Relaxed surfaces of FeScO3 (R3c)

Miller indices refer to the conventional cell with roughly a = 5.2 Å, c = 13.9 Å. A slab's termination, or an adsorbate's site, needn't be the most stable one. Unless it was free, the lattice is the bulk crystal's, which may come from another functional.

A (01-12) slab (6 Fe, 18 O and 6 Sc atoms), relaxed in r2SCAN+U with the first 10 atoms held:
30
Lattice="5.2018 0 0 0 5.5314 0 0 0 24.7415" pbc="T T F"
O 4.344 2.248 11.233
O 3.459 5.014 11.233
Fe 0 0.324 11.55
Fe 2.601 3.09 11.55
O 1.564 1.584 12.261
O 1.037 4.349 12.261
Sc 2.601 0.031 13.149
Sc 0 2.797 13.149
O 4.495 0.777 13.508
O 3.307 3.543 13.508
O 0.911 1.807 7.537
O 1.691 4.573 7.537
Fe 0.163 0.049 7.888
Fe 2.439 2.815 7.888
O 3.649 1.303 8.401
O 4.155 4.069 8.401
Sc 5.139 2.513 9.315
Sc 2.665 5.278 9.315
O 0.714 0.429 9.757
O 1.888 3.195 9.757
O 0.87 2.62 14.994
O 1.731 5.386 14.994
Fe 5.136 0.616 15.37
Fe 2.667 3.382 15.37
O 3.636 1.868 16.108
O 4.167 4.634 16.108
Sc 2.44 0.278 16.843
Sc 0.162 3.044 16.843
O 0.722 1.144 17.246
O 1.88 3.91 17.246

A (11-20) slab (8 Fe, 24 O and 8 Sc atoms), relaxed in r2SCAN+U:
40
Lattice="5.5314 0 0 0.6394 7.5661 0 0 0 24.7759" pbc="T T F"
O 3.883 0.52 7.572
O 2.254 3.504 7.774
O 0.833 5.718 7.883
Sc 2.563 1.627 8.484
Sc 2.774 5.379 8.517
Fe 5.97 7.484 8.493
Fe 0.513 3.866 8.586
O 0.425 1.934 9.043
O 2.502 7.286 9.321
O 4.397 4.51 9.493
O 1.634 4.533 10.135
O 5.286 7.262 10.294
O 3.233 1.978 10.377
Sc 5.274 1.593 11.024
Fe 2.733 0.028 11.065
Fe 3.145 3.774 11.119
Sc 5.548 5.415 11.112
O 3.544 5.752 11.789
O 5.048 3.464 11.918
O 1.265 0.759 12.118
O 4.031 0.759 12.658
O 2.283 3.464 12.859
O 0.778 5.752 12.987
Fe 5.498 0.027 13.71
Fe 0.38 3.774 13.657
Sc 2.783 5.415 13.664
Sc 2.508 1.592 13.752
O 0.467 1.978 14.399
O 2.519 7.261 14.482
O 4.4 4.533 14.641
O 1.632 4.511 15.283
O 5.266 7.285 15.453
O 3.189 1.933 15.735
Fe 3.279 3.867 16.19
Sc 5.327 1.626 16.291
Sc 5.54 5.38 16.259
Fe 3.204 7.483 16.283
O 3.599 5.718 16.894
O 5.02 3.504 17.001
O 1.114 0.517 17.204

A (0001) slab (6 Fe, 18 O and 6 Sc atoms), relaxed in r2SCAN+U with the first 10 atoms held:
30
Lattice="5.2018 0 0 -2.6009 4.5049 0 0 0 28.2129" pbc="T T F"
Sc 0 3.003 12.095
O 1.564 0.087 12.916
O 4.344 1.311 12.916
O 1.894 3.106 12.916
Fe 2.601 1.502 13.795
Sc 0 0 14.418
O 3.307 0.103 15.239
O 1.037 1.589 15.239
O 3.459 2.813 15.239
Fe 0 3.003 16.118
O 1.893 0.052 8.319
O 4.211 1.613 8.319
O 1.699 2.84 8.319
Sc 0 0 8.688
Fe 0 3.003 9.093
Sc 2.601 1.502 9.546
O 0.668 1.525 10.552
O -1.614 3.164 10.552
O 0.946 4.32 10.552
Fe 0 0 11.561
Sc 2.601 1.502 16.723
O -0.725 1.581 17.587
O 1.594 3.087 17.587
O -0.869 4.342 17.587
Fe 0 0 18.614
Sc 0 3.003 19.005
O 3.595 0.037 19.895
O 0.835 1.373 19.895
O 3.373 3.095 19.895
Fe 2.601 1.502 20.231

A (10-14) slab (16 Fe, 48 O and 16 Sc atoms), relaxed in r2SCAN+U with the first 36 atoms held:
80
Lattice="7.5931 0 0 0 10.4037 0 0 0 25.9234" pbc="T T F"
O 6.022 1.894 11.115
O 2.225 3.307 11.115
O 6.022 7.096 11.115
O 2.225 8.509 11.115
Fe 0.236 2.601 11.401
Fe 4.033 2.601 11.401
Fe 0.236 7.803 11.401
Fe 4.033 7.803 11.401
Sc 1.805 0 11.828
Sc 5.601 0 11.828
Sc 1.805 5.202 11.828
Sc 5.601 5.202 11.828
O 3.646 0.858 12.213
O 7.442 4.344 12.213
O 3.646 6.06 12.213
O 7.442 9.546 12.213
O 0.817 1.564 12.962
O 4.614 3.637 12.962
O 0.817 6.766 12.962
O 4.614 8.839 12.962
O 5.789 0.707 13.871
O 1.993 4.495 13.871
O 5.789 5.908 13.871
O 1.993 9.697 13.871
Fe 0.003 0 14.157
Fe 3.8 0 14.157
Fe 0.003 5.202 14.157
Fe 3.8 5.202 14.157
Sc 1.572 2.601 14.583
Sc 5.368 2.601 14.583
Sc 1.572 7.803 14.583
Sc 5.368 7.803 14.583
O 3.413 1.743 14.969
O 7.209 3.459 14.969
O 3.413 6.945 14.969
O 7.209 8.661 14.969
O 1.152 1.378 7.64
O 4.948 3.823 7.64
O 6.693 6.17 8.189
O 2.898 9.434 8.188
O 5.998 0.624 8.326
O 2.201 4.578 8.327
Fe 0.24 0.186 8.641
Fe 4.037 5.015 8.641
Fe 4.262 0.055 8.822
Fe 0.465 5.146 8.823
Sc 1.933 2.548 8.946
Sc 5.729 2.654 8.946
Sc 5.914 7.649 9.103
Sc 2.118 7.956 9.103
O 3.934 6.895 9.22
O 0.138 8.71 9.219
O 3.798 1.764 9.469
O 0.002 3.437 9.469
O 1.077 6.312 10.242
O 4.873 9.293 10.241
O 0.997 1.02 10.258
O 4.793 4.182 10.258
O 0.623 6.182 15.681
O 4.42 9.424 15.681
O 0.612 1.061 15.754
O 4.408 4.141 15.754
O 5.573 7.102 16.601
O 1.776 8.505 16.601
O 5.522 1.928 16.731
O 1.725 3.274 16.731
Fe 3.509 2.47 16.779
Fe 7.305 2.733 16.779
Fe 3.555 7.703 17.056
Fe 7.351 7.904 17.056
Sc 5.195 5.296 17.252
Sc 1.399 10.31 17.252
Sc 1.244 5.356 17.448
Sc 5.041 10.25 17.448
O 3.121 0.936 17.728
O 6.918 4.267 17.727
O 3.295 5.858 17.721
O 7.092 9.748 17.722
O 0.329 6.776 18.354
O 4.125 8.831 18.354
